Relaxed structures: Sr2TiO3F2

The amount of V in Sr2TiO3F2 was varied, by putting it in place of one Ti atom in cells of 64 and 32 atoms. In each cell the atoms and the lattice relaxed.

V substituting for Ti in Sr2TiO3F2 (P4/nmm), 12.5% V, spin-polarized, relaxed in HSE06:
{"group": "I4mm", "cell": {"a": 7.546, "c": 31.452}, "sites": [["F", "2a", 0, 0, 0.2778], ["F", "2a", 0, 0, 0.7784], ["F", "4b", 0, 0.5, 0.2786], ["F", "8c", 0.2495, 0.2495, 0.222], ["F", "8d", 0, 0.2493, 0], ["F", "8d", 0, 0.2499, 0.499], ["O", "2a", 0, 0, 0.4227], ["O", "2a", 0, 0, 0.9233], ["O", "4b", 0, 0.5, 0.4235], ["O", "8c", 0.2489, 0.2489, 0.5765], ["O", "8d", 0, 0.2485, 0.3533], ["O", "8d", 0, 0.2498, 0.8525], ["O", "8d", 0, 0.2499, 0.6477], ["O", "8d", 0, 0.2502, 0.1472], ["Sr", "2a", 0, 0, 0.0487], ["Sr", "2a", 0, 0, 0.1981], ["Sr", "2a", 0, 0, 0.5476], ["Sr", "2a", 0, 0, 0.6985], ["Sr", "4b", 0, 0.5, 0.0478], ["Sr", "4b", 0, 0.5, 0.1983], ["Sr", "8c", 0.2478, 0.2478, 0.9512], ["Sr", "8c", 0.2486, 0.2486, 0.3023], ["Ti", "2a", 0, 0, 0.868], ["Ti", "4b", 0, 0.5, 0.3683], ["Ti", "8c", 0.2496, 0.2496, 0.6317], ["V", "2a", 0, 0, 0.3698]]}

V substituting for Ti in Sr2TiO3F2 (P4/nmm), 12.5% V, spin-polarized, relaxed in PBEsol:
{"group": "I4mm", "cell": {"a": 7.526, "c": 31.015}, "sites": [["F", "2a", 0, 0, 0.2784], ["F", "2a", 0, 0, 0.7787], ["F", "4b", 0, 0.5, 0.2792], ["F", "8c", 0.2492, 0.2492, 0.2219], ["F", "8d", 0, 0.2491, 0.9999], ["F", "8d", 0, 0.2498, 0.4988], ["O", "2a", 0, 0, 0.4239], ["O", "2a", 0, 0, 0.9244], ["O", "4b", 0, 0.5, 0.4247], ["O", "8c", 0.2488, 0.2488, 0.5752], ["O", "8d", 0, 0.2471, 0.3537], ["O", "8d", 0, 0.2499, 0.6479], ["O", "8d", 0, 0.25, 0.8522], ["O", "8d", 0, 0.2502, 0.1473], ["Sr", "2a", 0, 0, 0.0487], ["Sr", "2a", 0, 0, 0.1982], ["Sr", "2a", 0, 0, 0.5475], ["Sr", "2a", 0, 0, 0.6987], ["Sr", "4b", 0, 0.5, 0.0477], ["Sr", "4b", 0, 0.5, 0.1985], ["Sr", "8c", 0.2476, 0.2476, 0.9509], ["Sr", "8c", 0.2485, 0.2485, 0.3023], ["Ti", "2a", 0, 0, 0.8679], ["Ti", "4b", 0, 0.5, 0.3684], ["Ti", "8c", 0.2496, 0.2496, 0.6315], ["V", "2a", 0, 0, 0.37]]}

V substituting for Ti in Sr2TiO3F2 (P4/nmm), 12.5% V, spin-polarized, relaxed in r2SCAN:
{"group": "I4mm", "cell": {"a": 7.557, "c": 31.257}, "sites": [["F", "2a", 0, 0, 0.2782], ["F", "2a", 0, 0, 0.7787], ["F", "4b", 0, 0.5, 0.279], ["F", "8c", 0.2493, 0.2493, 0.2218], ["F", "8d", 0, 0.2492, 0.9999], ["F", "8d", 0, 0.2498, 0.4989], ["O", "2a", 0, 0, 0.4238], ["O", "2a", 0, 0, 0.9242], ["O", "4b", 0, 0.5, 0.4244], ["O", "8c", 0.2489, 0.2489, 0.5755], ["O", "8d", 0, 0.2479, 0.3537], ["O", "8d", 0, 0.2499, 0.6476], ["O", "8d", 0, 0.2499, 0.8526], ["O", "8d", 0, 0.2502, 0.1471], ["Sr", "2a", 0, 0, 0.0488], ["Sr", "2a", 0, 0, 0.1982], ["Sr", "2a", 0, 0, 0.5477], ["Sr", "2a", 0, 0, 0.6987], ["Sr", "4b", 0, 0.5, 0.0479], ["Sr", "4b", 0, 0.5, 0.1985], ["Sr", "8c", 0.2478, 0.2478, 0.9509], ["Sr", "8c", 0.2485, 0.2485, 0.3023], ["Ti", "2a", 0, 0, 0.8682], ["Ti", "4b", 0, 0.5, 0.3686], ["Ti", "8c", 0.2496, 0.2496, 0.6313], ["V", "2a", 0, 0, 0.3703]]}

V substituting for Ti in Sr2TiO3F2 (P4/nmm), 12.5% V, spin-polarized, relaxed in r2SCAN+D3(BJ):
{"group": "I4mm", "cell": {"a": 7.537, "c": 31.057}, "sites": [["F", "2a", 0, 0, 0.2784], ["F", "2a", 0, 0, 0.7789], ["F", "4b", 0, 0.5, 0.2792], ["F", "8c", 0.2493, 0.2493, 0.2217], ["F", "8d", 0, 0.2492, 0.9999], ["F", "8d", 0, 0.2498, 0.4989], ["O", "2a", 0, 0, 0.4243], ["O", "2a", 0, 0, 0.9246], ["O", "4b", 0, 0.5, 0.4248], ["O", "8c", 0.2488, 0.2488, 0.5751], ["O", "8d", 0, 0.2479, 0.3539], ["O", "8d", 0, 0.2499, 0.6475], ["O", "8d", 0, 0.2499, 0.8527], ["O", "8d", 0, 0.2502, 0.147], ["Sr", "2a", 0, 0, 0.0489], ["Sr", "2a", 0, 0, 0.1982], ["Sr", "2a", 0, 0, 0.5478], ["Sr", "2a", 0, 0, 0.6987], ["Sr", "4b", 0, 0.5, 0.048], ["Sr", "4b", 0, 0.5, 0.1985], ["Sr", "8c", 0.2478, 0.2478, 0.9508], ["Sr", "8c", 0.2485, 0.2485, 0.3022], ["Ti", "2a", 0, 0, 0.8683], ["Ti", "4b", 0, 0.5, 0.3688], ["Ti", "8c", 0.2496, 0.2496, 0.6312], ["V", "2a", 0, 0, 0.3705]]}

V substituting for Ti in Sr2TiO3F2 (P4/nmm), 25% V, spin-polarized, relaxed in HSE06:
32
Lattice="-3.7727 3.7727 0 -3.7727 -3.7727 0 3.7727 0 15.6691" pbc="T T T"
Sr -5.659 0 1.487
Sr -1.886 0 1.506
O -3.773 -1.886 2.386
O -3.773 1.886 2.386
Ti -3.773 -1.886 4.123
Ti -3.773 1.886 4.123
O -1.886 -1.885 4.618
O -3.772 0 4.618
O -0.001 0 4.618
O -1.886 1.885 4.618
Sr -5.659 0 6.218
Sr -1.886 0 6.22
F -3.773 -1.886 6.959
F -3.773 1.886 6.959
F 1.886 0 8.715
F -1.886 0 8.753
Sr 0 -1.886 9.491
Sr 0 1.886 9.491
O -1.886 -1.9 11.077
O -3.786 0 11.077
O 0.013 0 11.077
O -1.886 1.9 11.077
Ti -1.886 0 11.544
V 1.886 0 11.585
O -1.886 0 13.278
O 1.886 0 13.252
Sr 0 -1.886 14.12
Sr 0 1.886 14.12
F -1.886 -1.893 15.637
F -3.779 0 15.637
F 0.007 0 15.637
F -1.886 1.893 15.637

V substituting for Ti in Sr2TiO3F2 (P4/nmm), 25% V, spin-polarized, relaxed in PBEsol:
32
Lattice="-3.7634 3.7634 0 -3.7634 -3.7634 0 3.7634 0 15.4389" pbc="T T T"
Sr -5.645 0 1.465
Sr -1.882 0 1.488
O -3.763 -1.882 2.308
O -3.763 1.882 2.308
Ti -3.763 -1.882 4.057
Ti -3.763 1.882 4.057
O -1.882 -1.88 4.554
O -3.762 0 4.554
O -0.001 0 4.554
O -1.882 1.88 4.554
Sr -5.645 0 6.127
Sr -1.882 0 6.131
F -3.763 -1.882 6.856
F -3.763 1.882 6.856
F 1.882 0 8.607
F -1.882 0 8.653
Sr 0 -1.882 9.348
Sr 0 1.882 9.348
O -1.882 -1.904 10.918
O -3.785 0 10.918
O 0.022 0 10.918
O -1.882 1.904 10.918
Ti -1.882 0 11.373
V 1.882 0 11.415
O -1.882 0 13.115
O 1.882 0 13.092
Sr 0 -1.882 13.904
Sr 0 1.882 13.904
F -1.882 -1.889 15.4
F -3.771 0 15.4
F 0.008 0 15.4
F -1.882 1.889 15.4

V substituting for Ti in Sr2TiO3F2 (P4/nmm), 25% V, spin-polarized, relaxed in r2SCAN:
32
Lattice="-3.7792 3.7792 0 -3.7792 -3.7792 0 3.7792 0 15.566" pbc="T T T"
Sr -5.669 0 1.478
Sr -1.89 0 1.499
O -3.779 -1.89 2.339
O -3.779 1.89 2.339
Ti -3.779 -1.89 4.085
Ti -3.779 1.89 4.085
O -1.89 -1.888 4.582
O -3.778 0 4.582
O -0.001 0 4.582
O -1.89 1.888 4.582
Sr -5.669 0 6.18
Sr -1.89 0 6.184
F -3.779 -1.89 6.905
F -3.779 1.89 6.905
F -1.89 0 8.712
F 1.89 0 8.672
Sr 0 -1.89 9.427
Sr 0 1.89 9.427
O -1.89 -1.906 11.013
O -3.795 0 11.013
O 0.016 0 11.013
O -1.89 1.906 11.013
Ti -1.89 0 11.476
V 1.89 0 11.522
O -1.89 0 13.219
O 1.89 0 13.198
Sr 0 -1.89 14.018
Sr 0 1.89 14.018
F -1.89 -1.897 15.53
F -3.786 0 15.53
F 0.007 0 15.53
F -1.89 1.897 15.53

V substituting for Ti in Sr2TiO3F2 (P4/nmm), 25% V, spin-polarized, relaxed in r2SCAN+D3(BJ):
32
Lattice="-3.7694 3.7694 0 -3.7694 -3.7694 0 3.7694 0 15.4612" pbc="T T T"
Sr -5.654 0 1.47
Sr -1.885 0 1.491
O -3.769 -1.885 2.31
O -3.769 1.885 2.31
Ti -3.769 -1.885 4.053
Ti -3.769 1.885 4.053
O -1.885 -1.884 4.549
O -3.768 0 4.549
O -0.001 0 4.549
O -1.885 1.884 4.549
Sr -5.654 0 6.141
Sr -1.885 0 6.145
F -3.769 -1.885 6.855
F -3.769 1.885 6.855
F 1.885 0 8.619
F -1.885 0 8.657
Sr 0 -1.885 9.362
Sr 0 1.885 9.362
O -1.885 -1.901 10.943
O -3.786 0 10.943
O 0.016 0 10.943
O -1.885 1.901 10.943
Ti -1.885 0 11.403
V 1.885 0 11.449
O -1.885 0 13.143
O 1.885 0 13.124
Sr 0 -1.885 13.917
Sr 0 1.885 13.917
F -1.885 -1.892 15.425
F -3.777 0 15.425
F 0.007 0 15.425
F -1.885 1.892 15.425
